Relaxed surfaces of Mg5InAl9Te20 (I-4)

Miller indices refer to the conventional cell with roughly a = 13.9 Å, c = 11.8 Å. A slab's termination, or an adsorbate's site, needn't be the most stable one. Unless it was free, the lattice is the bulk crystal's, which may come from another functional.

A (211) slab (18 Al, 2 In, 10 Mg and 40 Te atoms), relaxed in r2SCAN+rVV10 with the first 30 atoms held:
70
Lattice="11.4612 0 0 -2.3107 18.0913 0 0 0 24.0054" pbc="T T F"
Te 7.497 2.691 9.949
Te 2.434 6.265 9.896
Te 8.859 9.869 9.901
Te -1.244 17.105 9.923
Te 3.804 13.416 10.065
Mg 10.118 3.427 10.574
Mg 5.037 7.015 10.572
Mg 0 10.657 10.577
Mg 6.404 14.271 10.6
Mg 1.363 17.914 10.563
Te 10.216 6.141 11.21
Te 3.647 2.511 11.32
Te 5.066 9.701 11.338
Te -0.03 13.363 11.302
Te 6.408 16.986 11.301
Te 11.044 1.891 12.729
Te 5.876 5.413 12.695
Te 0.956 9.15 12.736
Te 7.389 12.764 12.735
Te 2.342 16.361 12.668
Al 1.978 2.788 13.332
In 8.411 6.403 13.326
Al 3.373 10.003 13.329
Al -1.671 13.652 13.337
Al 4.731 17.259 13.306
Te 8.388 9.15 13.837
Te 7.036 1.737 13.868
Te 1.917 5.367 13.853
Te 3.351 12.579 13.856
Te -1.696 16.228 13.854
Te -0.864 6.999 7.024
Te 0.3 14.135 7.018
Te 4.18 3.368 7.103
Te 5.521 10.574 7.107
Te 6.894 17.846 7.107
Te 0.241 3.054 8.231
Te 6.66 6.695 8.243
In 2.557 14.979 8.234
Te 2.959 17.705 8.217
Al 11.27 0.519 8.325
Al 6.233 4.162 8.326
Al 1.171 7.764 8.293
Te 1.62 10.297 8.266
Al 7.569 11.376 8.329
Te 7.95 13.92 8.253
Al 9.097 7.298 9.136
Al 7.689 0.111 9.2
Al 2.646 3.682 9.19
Al 4.04 10.889 9.228
Al -1.086 14.521 9.179
Al 4.345 6.036 14.802
Al -0.643 9.699 14.826
Al 5.77 13.282 14.812
Al 0.743 16.901 14.772
Al 9.465 2.378 14.853
Te 2.727 1.371 15.392
Te 4.091 8.606 15.415
Te -0.937 12.268 15.431
Te 5.441 15.847 15.39
Te 9.146 4.906 15.566
Mg 5.175 2.603 15.71
Mg 1.526 13.472 15.723
Mg 7.915 17.018 15.738
Mg 0.118 6.184 15.78
Mg 6.538 9.857 15.754
Te 1.509 15.842 16.934
Te 10.225 1.27 16.992
Te 5.11 4.958 16.954
Te 0.072 8.571 16.97
Te 6.495 12.219 16.987

A (210) slab (36 Al, 4 In, 20 Mg and 80 Te atoms), relaxed in r2SCAN+rVV10:
140
Lattice="11.8252 0 0 0 31.0483 0 0 0 27.0233" pbc="T T F"
Te 10.485 1.644 7
Te 10.403 7.989 7.018
Te 10.443 14.268 6.986
Te 10.422 20.474 6.971
Te 10.414 26.651 7.034
Te 7.445 4.435 7.078
Te 7.374 10.856 7.241
Te 7.274 17.059 7.204
Te 7.332 23.299 7.275
Te 7.308 29.427 7.3
Al 8.999 2.963 8.549
Al 8.913 15.528 8.541
Al 8.973 9.321 8.61
Al 8.942 21.722 8.584
Al 8.938 27.904 8.646
Mg 11.361 12.81 9.002
Mg 11.316 19.066 9.026
Mg 11.363 0.308 9.102
In 6.441 5.81 9.141
Mg 11.285 6.599 9.092
Mg 11.306 25.229 9.079
Al 6.424 12.028 9.229
Al 6.397 18.261 9.21
Al 6.402 24.47 9.274
Al 6.393 30.654 9.271
Te 4.309 10.881 10.218
Te 4.165 4.637 10.262
Te 1.737 14.002 10.257
Te 7.544 14.013 10.348
Te 4.278 17.18 10.261
Te 4.271 23.372 10.279
Te 4.259 29.557 10.268
Te 7.553 1.562 10.394
Te 1.587 7.85 10.421
Te 10.035 17.082 10.428
Te 7.537 20.215 10.361
Te 1.611 20.282 10.423
Te 1.575 26.506 10.429
Te 1.589 1.634 10.469
Te 10.161 4.496 10.46
Te 7.68 7.833 10.461
Te 10.201 10.817 10.496
Te 10.182 23.169 10.502
Te 7.567 26.391 10.455
Te 10.142 29.385 10.561
Al 0.032 9.372 11.915
Al 2.975 12.405 11.936
Mg 5.846 15.534 11.946
In 0.041 15.567 11.87
Al 0.03 21.759 11.932
Mg 5.812 3.09 11.954
Al 11.819 3.126 11.955
Al 2.906 6.192 11.994
Mg 5.848 9.288 11.961
Al 2.976 18.688 12.02
Mg 5.861 21.743 11.971
Al 2.923 24.88 12.003
Mg 5.83 27.94 11.984
Al 0.006 27.971 11.964
Al 2.939 31.045 12.027
Te 10.26 20.177 13.338
Te 10.208 1.604 13.394
Te 10.259 7.831 13.356
Te 10.132 13.921 13.368
Te 7.621 23.362 13.443
Te 10.237 26.44 13.419
Te 1.547 4.536 13.53
Te 7.459 4.778 13.493
Te 1.593 10.777 13.476
Te 7.479 10.984 13.493
Te 7.492 17.186 13.521
Te 1.58 23.176 13.502
Te 1.566 29.379 13.53
Te 7.505 29.586 13.547
Te 4.295 7.711 13.629
Te 4.325 13.923 13.605
Te 1.708 17.001 13.58
Te 4.346 1.484 13.667
Te 4.348 20.186 13.685
Te 4.22 26.442 13.655
Al 8.819 3.122 15.029
Al 8.851 9.318 14.996
Mg 11.743 12.423 15.039
Al 8.835 15.483 15.02
Al 8.888 21.675 15.003
Mg 11.761 0.027 15.062
Al 5.907 6.189 15.069
Mg 11.725 6.224 15.069
Al 5.918 12.392 15.06
Al 5.943 18.604 15.091
Mg 11.774 18.62 15.053
Mg 11.759 24.829 15.077
Al 8.888 27.958 15.087
Al 5.945 30.991 15.108
In 5.954 24.796 15.154
Te 4.23 10.978 16.463
Te 4.269 17.194 16.522
Te 4.288 29.546 16.527
Te 1.768 1.481 16.562
Te 7.5 1.464 16.602
Te 4.249 4.819 16.563
Te 7.502 7.681 16.555
Te 1.64 7.753 16.629
Te 7.487 13.857 16.594
Te 1.655 13.971 16.568
Te 7.524 20.081 16.6
Te 4.123 23.281 16.595
Te 10.183 16.991 16.744
Te 1.624 20.148 16.662
Te 1.632 26.35 16.675
Te 10.078 4.677 16.761
Te 10.172 10.806 16.756
Te 10.191 23.183 16.762
Te 7.65 26.361 16.766
Te 10.222 29.482 16.805
Al 0.49 15.893 17.749
Al 0.481 9.709 17.753
Al 0.484 22.102 17.813
Al 0.511 28.335 17.794
Mg 5.372 2.716 17.932
In 0.528 3.505 17.883
Mg 5.45 9.007 17.922
Mg 5.394 15.134 17.945
Mg 5.403 21.297 17.998
Mg 5.448 27.552 18.021
Al 3.025 12.459 18.377
Al 3.03 18.641 18.439
Al 3.06 31.042 18.413
Al 3.087 6.351 18.474
Al 3 24.834 18.482
Te 1.396 10.936 19.724
Te 1.42 17.064 19.749
Te 1.361 23.304 19.82
Te 1.461 29.507 19.782
Te 1.533 4.88 19.946
Te 4.49 1.325 20.005
Te 4.573 7.67 20.024
Te 4.501 13.712 19.989
Te 4.531 26.094 20.037
Te 4.51 19.889 20.052

A (211) slab (18 Al, 2 In, 10 Mg and 40 Te atoms), relaxed in r2SCAN+rVV10 with the first 25 atoms held:
70
Lattice="11.4612 0 0 -2.3107 18.0913 0 0 0 25.3531" pbc="T T F"
Te 2.759 1.361 11.249
Te 5.484 15.848 11.243
Te 4.117 8.597 11.271
Te -0.914 12.273 11.296
Te 9.164 4.908 11.413
Mg 5.361 2.149 11.925
Mg 0.304 5.763 11.948
Mg 6.724 9.406 11.911
Mg 1.707 13.01 11.922
Mg 8.088 16.598 11.92
Te 5.331 4.855 12.649
Te 0.308 8.478 12.649
Te 1.805 15.724 12.558
Te 10.427 1.193 12.685
Te 6.698 12.094 12.668
Te 7.703 7.853 14.016
Te 8.926 14.995 14.043
Te 6.317 0.641 14.084
Te 1.289 4.256 14.083
Te 2.633 11.474 14.077
Al 8.734 1.495 14.677
Al 3.69 5.144 14.685
Al 10.092 8.751 14.654
Al 5.028 12.371 14.68
In 0 15.986 14.674
Te 3.619 2.867 7.143
Te 5.347 4.923 8.311
Te 7.245 12.998 8.441
Te 2.245 16.489 8.405
Te 11.043 2.001 8.476
Te 0.794 9.363 8.469
Al 1.975 2.827 9.096
Te 3.3 12.647 9.611
Te -1.719 16.298 9.628
Al 4.264 17.388 9.61
Te 7.075 1.79 9.674
Te 1.764 5.408 9.742
Te 8.32 9.168 9.653
Al 2.852 10.108 9.691
Al 9.307 13.771 9.666
In 7.36 6.417 9.791
Al 4.218 5.948 10.409
Al 9.552 2.466 10.503
Al -0.769 9.693 10.516
Al 5.714 13.295 10.508
Al 0.737 16.983 10.462
Te 3.828 7.733 15.125
Te -1.22 11.329 15.15
Te 4.908 14.957 15.099
Te 8.706 4.006 15.523
Al -0.533 5.234 15.54
Te 2.2 0.537 15.579
Al 7.227 15.717 15.988
Al 6.216 8.484 16.134
Al 4.766 1.129 16.227
Al 1.142 11.972 16.22
Te 9.496 0.109 16.788
Te 4.329 3.722 16.811
Te -0.577 7.428 16.845
Te 5.897 11.072 16.779
Mg 8.346 12.376 16.785
Mg 1.977 8.629 16.896
Te 0.805 14.519 16.951
Mg 6.686 5.115 17.073
Mg 3.228 15.852 17.094
Mg -1.728 17 17.182
Te 8.263 14.75 18.185
Te 6.905 7.433 18.336
Te 5.574 0.081 18.392
Te 1.861 10.838 18.364

A (212) slab (45 Al, 5 In, 25 Mg and 100 Te atoms), relaxed in r2SCAN+rVV10 with the first 35 atoms held:
175
Lattice="18.2383 0 0 7.6671 29.1933 0 0 0 23.3582" pbc="T T F"
Te 5.469 0.295 11.507
Te 3.356 6.116 11.524
Te 19.423 12.004 11.521
Te 17.435 17.942 11.452
Te 7.399 20.77 11.547
Te 15.236 23.624 11.518
Al 15.664 28.762 11.631
Mg 12.023 1.052 11.68
Te 9.335 1.839 11.731
Te 13.639 3.34 11.666
Al 1.841 3.971 11.661
Te 17.514 4.55 11.736
Al 5.885 5.395 11.719
Mg 9.905 6.895 11.705
Te 11.546 9.169 11.661
Al 17.96 9.824 11.688
Al 3.715 11.29 11.687
Mg 7.798 12.747 11.662
Te 9.417 15.022 11.683
In 15.857 15.648 11.68
Al 19.926 17.146 11.681
Mg 5.703 18.559 11.67
Al 13.741 21.468 11.686
Al 17.774 22.947 11.68
Mg 21.783 24.392 11.683
Te 19.114 25.211 11.724
Te 23.448 26.635 11.703
Al 11.647 27.331 11.685
Te 15.401 10.412 11.798
Te 5.105 13.524 11.753
Te 13.129 16.238 11.814
Te 21.28 19.404 11.759
Te 11.191 22.104 11.798
Te 9.089 27.929 11.794
Te 7.226 7.643 11.906
Te 5.135 0.136 6.706
Te 3.097 5.979 6.682
Te 19.106 11.804 6.674
Te 17.031 17.673 6.728
Te 14.926 23.482 6.728
Te 17.47 4.704 7.132
Te 7.272 7.687 7.09
Te 9.24 2.059 7.221
Te 15.254 10.385 7.206
Te 13.185 16.253 7.228
Te 11.064 22.095 7.232
Te 19.098 25.332 7.224
Te 8.945 27.923 7.229
Te 5.068 13.631 7.265
Te 21.2 19.499 7.256
Te 6.968 20.711 7.322
Te 13.034 3.155 7.377
Te 11.173 9.054 7.41
Te 9.108 14.892 7.384
Te 23.092 26.532 7.4
Mg 7.636 0.007 7.849
Al 1.72 4.305 7.823
Mg 5.587 5.742 7.806
Al 17.785 10.1 7.841
Al 15.721 15.91 7.82
Mg 3.331 11.698 7.897
Mg 19.518 17.52 7.896
Al 13.592 21.775 7.875
Mg 17.424 23.351 7.877
Al 11.477 27.624 7.867
In 15.625 2.795 7.994
Al 13.548 8.634 8.082
Al 11.479 14.497 8.093
Al 9.334 20.335 8.058
Al 7.234 26.161 8.086
Te 8.264 11.397 9.28
Te 6.084 17.088 9.331
Te 22.219 22.939 9.342
Al 8.864 3.189 9.447
Te 10.25 5.458 9.358
In 6.788 8.988 9.402
Te 16.627 14.114 9.408
Al 4.666 14.838 9.44
Al 20.802 20.691 9.438
Al 18.673 26.515 9.407
Te 20.115 28.751 9.364
Te 2.511 2.537 9.52
Al 12.688 4.595 9.504
Mg 16.961 6.157 9.525
Al 10.68 10.494 9.515
Mg 14.867 11.979 9.547
Al 8.544 16.287 9.504
Al 6.429 22.093 9.459
Al 22.572 27.921 9.534
Mg 0.841 0.311 9.566
Te 18.621 8.378 9.553
Mg 12.729 17.833 9.567
Te 14.435 20.025 9.56
Mg 10.626 23.676 9.572
Te 12.32 25.88 9.555
Te 16.083 27.171 9.589
Te 6.281 3.803 9.681
Te 14.256 6.778 9.656
Te 4.035 9.665 9.663
Te 12.198 12.703 9.739
Te 20.326 15.519 9.666
Te 10.047 18.511 9.67
Te 18.215 21.349 9.653
Te 7.93 24.321 9.685
Te 16.395 0.928 9.819
Te 14.622 6.873 13.517
Te 8.369 24.512 13.52
Te 16.736 0.998 13.576
Te 12.531 12.668 13.603
Te 10.335 18.588 13.56
Te 16.534 27.409 13.703
Te 6.686 4.052 13.838
Al 13.1 4.797 13.79
Te 4.563 9.96 13.789
Al 10.972 10.608 13.791
Te 20.685 15.787 13.8
Al 8.837 16.484 13.798
Te 18.553 21.652 13.832
In 6.744 22.305 13.811
Al 22.865 28.119 13.804
Al 1.086 0.33 13.933
Mg 4.946 1.753 13.935
Te 2.295 2.667 13.891
Te 10.485 5.201 13.907
Al 17.208 6.165 13.877
Mg 2.889 7.602 13.926
Te 18.454 8.485 13.884
Te 8.36 11.062 13.879
Te 6.223 16.894 13.901
Al 12.915 17.871 13.93
Mg 16.891 19.293 13.918
Te 14.21 20.161 13.906
Te 22.201 22.724 13.94
Al 10.901 23.709 13.941
Mg 14.8 25.126 13.913
Te 12.142 26.034 13.916
Te 20.26 28.608 13.926
Al 15.112 11.952 13.985
Mg 19.004 13.43 13.97
Te 16.332 14.276 14.072
Mg 16.336 3.02 15.365
Al 5.87 5.912 15.449
Al 9.87 7.176 15.424
Mg 14.158 8.799 15.395
Al 3.761 11.778 15.446
Al 7.765 13.051 15.391
Mg 12.051 14.704 15.357
Al 19.851 17.612 15.432
Al 21.702 24.756 15.417
Mg 7.843 26.388 15.43
In 7.964 0.113 15.507
Al 12.061 1.403 15.466
Al 5.644 18.84 15.473
Mg 9.924 20.504 15.466
Al 17.72 23.496 15.455
Te 13.624 3.402 16
Te 11.426 9.175 15.997
Te 9.324 15.041 15.989
Te 23.327 26.696 16.014
Te 17.731 5.129 16.127
Te 3.562 6.3 16.228
Te 15.606 10.85 16.21
Te 13.418 16.815 16.175
Te 17.529 17.942 16.2
Te 7.216 20.768 16.182
Te 11.329 22.628 16.19
Te 15.405 23.824 16.236
Te 9.216 28.509 16.21
Te 5.45 0.44 16.269
Te 19.699 12.124 16.263
Te 7.635 7.477 16.512
Te 5.526 13.366 16.469
Te 21.61 19.192 16.476
Te 19.457 25.118 16.472
Te 9.894 1.735 16.656

A (110) slab (18 Al, 2 In, 10 Mg and 40 Te atoms), relaxed in r2SCAN+rVV10 with the first 42 atoms held:
70
Lattice="11.4612 0 0 -5.3608 10.1302 0 0 0 35.0636" pbc="T T F"
Te 4.007 2.627 12.209
Al 1.999 9.111 12.184
Te 6.854 7.66 12.28
Te -0.023 2.03 13.132
Al 6.423 3.022 13.17
Mg -2.007 8.088 13.194
Te 3.02 6.945 13.29
Te 7.167 0.706 14.163
Al 2.374 2.059 14.2
Te -1.022 5.664 14.169
Te 6.402 4.9 15.01
Mg 9.774 1.038 15.139
Al 1.379 6.083 15.156
Te -2.003 9.988 15.256
Al -2.68 5.065 16.122
Te 5.392 8.721 16.064
Te 2.136 3.78 16.18
Te 1.354 7.966 16.988
Mg 4.757 4.06 17.105
Al -3.68 9.129 17.088
Te 9.748 2.885 17.234
Al 3.76 8.126 18.044
Te 5.683 1.6 18.081
Te -2.927 6.811 18.075
Te 1.676 0.853 18.954
Al 8.078 2.026 19.075
Te 4.855 5.994 19.112
Mg -0.323 7.074 19.051
Te 0.515 4.576 19.964
Te 3.498 9.835 20.036
Al 4.067 0.964 20.06
Te 8.017 3.909 20.911
Mg 0 0 21.031
In 3.05 5.065 21.031
Te -0.295 8.915 21.151
Al -1.051 4.046 22.003
Te 7.057 7.692 22.027
Te 3.804 2.595 22.099
Mg 6.404 3.023 23.012
Te 3.027 7.095 22.951
Al -1.988 8.087 22.988
Te -0.03 1.88 23.108
Te 9.623 2.803 7.115
Te -2.805 6.897 8.295
Al 0.127 2.782 8.623
Te 4.838 5.604 8.934
Te 1.735 0.883 9.099
Mg 8.376 2.109 9.386
Al -0.813 6.805 9.767
Al 7.006 6.052 10.137
Te 3.535 9.624 10.139
Te 0.66 4.786 10.227
Mg 3.347 5.149 11.101
Te -0.399 9.01 11.081
In -5.276 10.111 11.121
Te 8.112 3.932 11.414
Te 7.165 0.534 23.89
Te -1.202 5.727 23.978
Al 5.423 7.164 24.029
Al 9.606 0.545 24.413
Mg 1.409 6.147 25.084
Te 6.307 4.929 25.18
Te -1.85 9.329 25.277
Mg 1.564 1.067 25.359
Te 5.537 9.133 25.943
Al 0.606 9.854 26.185
Al 4.559 3.387 26.358
Te 2.037 3.629 26.355
Te 1.665 7.817 27.197
Te 5.719 1.71 27.838
